Relaxed structures: Pmn21 WTe2(001) on Fm-3m TiC(100)

5 cells of WTe2(001) on 12 of TiC(100), with [2-10] along [01-2]; the film is strained by +3.0% and −0.7% in the plane and −1.4% along its normal. The learned potential PET-MAD placed the film on the substrate, for up to three pairs of terminations. DFT then relaxed up to 6 Å on each side of the interface, with the rest of the substrate held and the rest of the film rigid, and the same atoms of each slab alone.

The interface (72 C, 40 Te, 72 Ti and 20 W atoms), relaxed in r2SCAN+rVV10:
204
Lattice="3.0589 9.1767 0 -12.2356 0 0 0 0 38.4" pbc="T T F"
C -9.178 0 6.856
C -6.119 0 6.856
C -3.06 0 6.856
C -0.001 0 6.856
C -9.178 3.059 6.856
C -6.119 3.059 6.856
C -3.06 3.059 6.856
C -0.001 3.059 6.856
C -9.178 6.118 6.856
C -6.119 6.118 6.856
C -3.06 6.118 6.856
C -0.001 6.118 6.856
Ti -10.708 1.53 6.957
Ti -7.649 1.53 6.957
Ti -4.59 1.53 6.957
Ti -1.531 1.53 6.957
Ti -7.649 4.589 6.957
Ti -4.59 4.589 6.957
Ti -1.531 4.589 6.957
Ti 1.528 4.589 6.957
Ti -7.649 7.648 6.957
Ti -4.59 7.648 6.957
Ti -1.531 7.648 6.957
Ti 1.528 7.648 6.957
Ti -9.178 0.002 9.046
Ti -6.119 0.002 9.046
Ti -3.06 0.002 9.046
Ti -0.001 0.002 9.046
C -10.708 1.529 9.029
C -7.649 1.529 9.029
C -4.59 1.529 9.029
C -1.531 1.529 9.029
Ti -9.178 3.061 9.046
Ti -6.119 3.061 9.046
Ti -3.06 3.061 9.046
Ti -0.001 3.061 9.046
C -7.649 4.588 9.029
C -4.59 4.588 9.029
C -1.531 4.588 9.029
C 1.528 4.588 9.029
Ti -9.178 6.12 9.046
Ti -6.119 6.12 9.046
Ti -3.06 6.12 9.046
Ti -0.001 6.12 9.046
C -7.649 7.647 9.029
C -4.59 7.647 9.029
C -1.531 7.647 9.029
C 1.528 7.647 9.029
C -9.177 -0.001 11.182
C -6.118 -0.001 11.182
C -3.059 -0.001 11.182
C 0 -0.001 11.182
Ti -10.707 1.532 11.19
Ti -7.648 1.532 11.19
Ti -4.589 1.532 11.19
Ti -1.53 1.532 11.19
C -9.177 3.058 11.182
C -6.118 3.058 11.182
C -3.059 3.058 11.182
C 0 3.058 11.182
Ti -7.648 4.591 11.19
Ti -4.589 4.591 11.19
Ti -1.53 4.591 11.19
Ti 1.528 4.591 11.19
C -9.177 6.117 11.182
C -6.118 6.117 11.182
C -3.059 6.117 11.182
C 0 6.117 11.182
Ti -7.648 7.65 11.19
Ti -4.589 7.65 11.19
Ti -1.53 7.65 11.19
Ti 1.528 7.65 11.19
Ti -9.178 0.002 13.345
Ti -6.119 0.001 13.344
Ti -3.06 0.002 13.347
Ti -0.002 0.001 13.343
Ti -9.178 3.063 13.346
Ti -6.12 3.058 13.345
Ti -3.06 3.063 13.345
Ti -0.001 3.058 13.346
Ti -9.177 6.121 13.344
Ti -6.118 6.116 13.347
Ti -3.061 6.12 13.344
Ti -0.001 6.117 13.344
C -10.707 1.532 13.357
C -7.648 1.531 13.355
C -4.59 1.531 13.357
C -1.53 1.531 13.357
C -7.649 4.589 13.36
C -4.59 4.59 13.358
C -1.531 4.589 13.356
C 1.529 4.589 13.357
C -7.649 7.648 13.356
C -4.589 7.648 13.356
C -1.531 7.649 13.357
C 1.529 7.649 13.355
C -9.178 0.001 15.509
C -6.119 0.001 15.521
C -3.061 0.002 15.525
C -0.003 0.003 15.519
Ti -10.704 1.534 15.492
Ti -7.654 1.532 15.495
Ti -4.583 1.531 15.495
Ti -1.536 1.532 15.493
C -9.179 3.062 15.528
C -6.121 3.061 15.522
C -3.061 3.06 15.517
C -0.001 3.06 15.526
Ti -7.647 4.591 15.497
Ti -4.594 4.589 15.496
Ti -1.529 4.588 15.495
Ti 1.528 4.59 15.495
C -9.177 6.12 15.523
C -6.12 6.117 15.528
C -3.062 6.119 15.522
C -0.002 6.119 15.513
Ti -7.641 7.646 15.493
Ti -4.596 7.647 15.491
Ti -1.525 7.65 15.491
Ti 1.52 7.649 15.493
Ti -9.177 0.004 17.611
Ti -3.06 0.006 17.644
Ti -0.007 0.005 17.578
Ti -6.127 3.044 17.607
Ti 0 3.04 17.616
Ti -9.184 3.08 17.627
Ti -3.058 3.074 17.615
Ti -9.175 6.133 17.603
Ti -6.117 6.106 17.644
Ti -3.065 6.137 17.592
Ti -0.006 6.11 17.612
Ti -3.058 9.166 17.586
C -10.713 1.533 17.688
C -7.656 1.529 17.674
C -4.582 1.526 17.681
C -1.527 1.529 17.693
C -10.7 4.587 17.687
C -7.65 4.592 17.702
C -4.597 4.593 17.689
C -1.531 4.594 17.676
C -4.584 7.645 17.683
C -7.642 7.655 17.673
C -1.534 7.651 17.689
C 1.518 7.654 17.675
Te -9.146 0.098 20.515
Te -6.112 2.006 20.5
Te -3.032 3.727 20.508
Te 0.014 5.653 20.515
Te -9.168 7.399 20.49
Te -3.012 0.053 21.054
Te 0.029 1.92 21.077
Te -9.143 3.707 21.07
Te -6.074 5.588 21.072
Te -3.033 7.399 21.087
W -7.934 1.549 22.432
W -4.879 3.382 22.448
W -1.829 5.202 22.419
W 1.237 7.051 22.45
W -7.958 8.861 22.41
W -5.299 0.505 22.614
W -2.261 2.314 22.648
W 0.808 4.168 22.63
W -8.385 5.981 22.638
W -5.319 7.832 22.643
Te -1.053 0.125 23.978
Te -10.241 1.958 23.959
Te -7.18 3.8 23.985
Te -4.117 5.64 23.98
Te -1.069 7.477 23.965
Te -7.157 0.1 24.583
Te -4.113 1.919 24.597
Te -1.052 3.773 24.587
Te -10.228 5.588 24.6
Te -7.184 7.441 24.583
Te 0.312 1.269 27.564
Te -8.865 3.104 27.564
Te -5.806 4.939 27.564
Te -2.747 6.775 27.564
Te 0.312 8.61 27.564
Te -5.823 1.304 28.188
Te -2.764 3.139 28.188
Te 0.295 4.975 28.188
Te -8.882 6.81 28.188
Te -5.823 8.646 28.188
W -10.087 1.677 29.523
W -7.028 3.512 29.523
W -3.969 5.347 29.523
W -0.91 7.183 29.523
W 2.149 9.018 29.523
W -3.498 0.886 29.73
W -0.439 2.721 29.73
W -9.616 4.556 29.73
W -6.557 6.392 29.73
W -3.498 8.227 29.73
Te -7.76 1.252 31.08
Te -4.701 3.088 31.08
Te -1.642 4.923 31.08
Te 1.417 6.758 31.08
Te -7.76 8.594 31.08
Te -1.655 1.286 31.689
Te -10.831 3.122 31.689
Te -7.773 4.957 31.689
Te -4.714 6.792 31.689
Te -1.655 8.628 31.689

The strained slab of Pmn21 WTe2(001) alone (40 Te and 20 W atoms), relaxed in r2SCAN+rVV10:
60
Lattice="3.0589 9.1767 0 -12.2356 0 0 0 0 25.6" pbc="T T F"
Te -9.419 0.338 7.195
Te -6.359 2.175 7.196
Te -3.301 4.009 7.196
Te -0.245 5.848 7.195
Te -9.421 7.68 7.195
Te -3.297 0.303 7.801
Te -0.238 2.135 7.8
Te -9.417 3.97 7.803
Te -6.357 5.807 7.802
Te -3.299 7.644 7.8
W -8.21 1.774 9.143
W -5.152 3.611 9.144
W -2.095 5.446 9.143
W 0.964 7.282 9.143
W -8.212 9.115 9.143
W -5.595 0.736 9.366
W -2.536 2.572 9.367
W 0.52 4.408 9.365
W -8.657 6.244 9.366
W -5.596 8.079 9.366
Te -1.331 0.371 10.689
Te -10.508 2.208 10.686
Te -7.449 4.044 10.686
Te -4.392 5.88 10.689
Te -1.332 7.712 10.689
Te -7.449 0.341 11.317
Te -4.39 2.175 11.317
Te -1.334 4.013 11.317
Te 1.725 5.846 11.316
Te -7.451 7.682 11.316
Te 0.088 1.442 14.281
Te -9.089 3.277 14.281
Te -6.03 5.112 14.281
Te -2.971 6.948 14.281
Te 0.088 8.783 14.281
Te -6.047 1.477 14.905
Te -2.988 3.313 14.905
Te 0.071 5.148 14.905
Te -9.106 6.983 14.905
Te -6.047 8.819 14.905
W -1.134 0.014 16.24
W -10.311 1.85 16.24
W -7.252 3.685 16.24
W -4.193 5.52 16.24
W -1.134 7.356 16.24
W -3.722 1.059 16.447
W -0.663 2.894 16.447
W -9.84 4.729 16.447
W -6.781 6.565 16.447
W -3.722 8.4 16.447
Te -7.984 1.425 17.797
Te -4.926 3.261 17.797
Te -1.867 5.096 17.797
Te 1.192 6.932 17.797
Te -7.984 8.767 17.797
Te -1.879 1.459 18.406
Te -11.056 3.295 18.406
Te -7.997 5.13 18.406
Te -4.938 6.965 18.406
Te -1.879 8.801 18.406
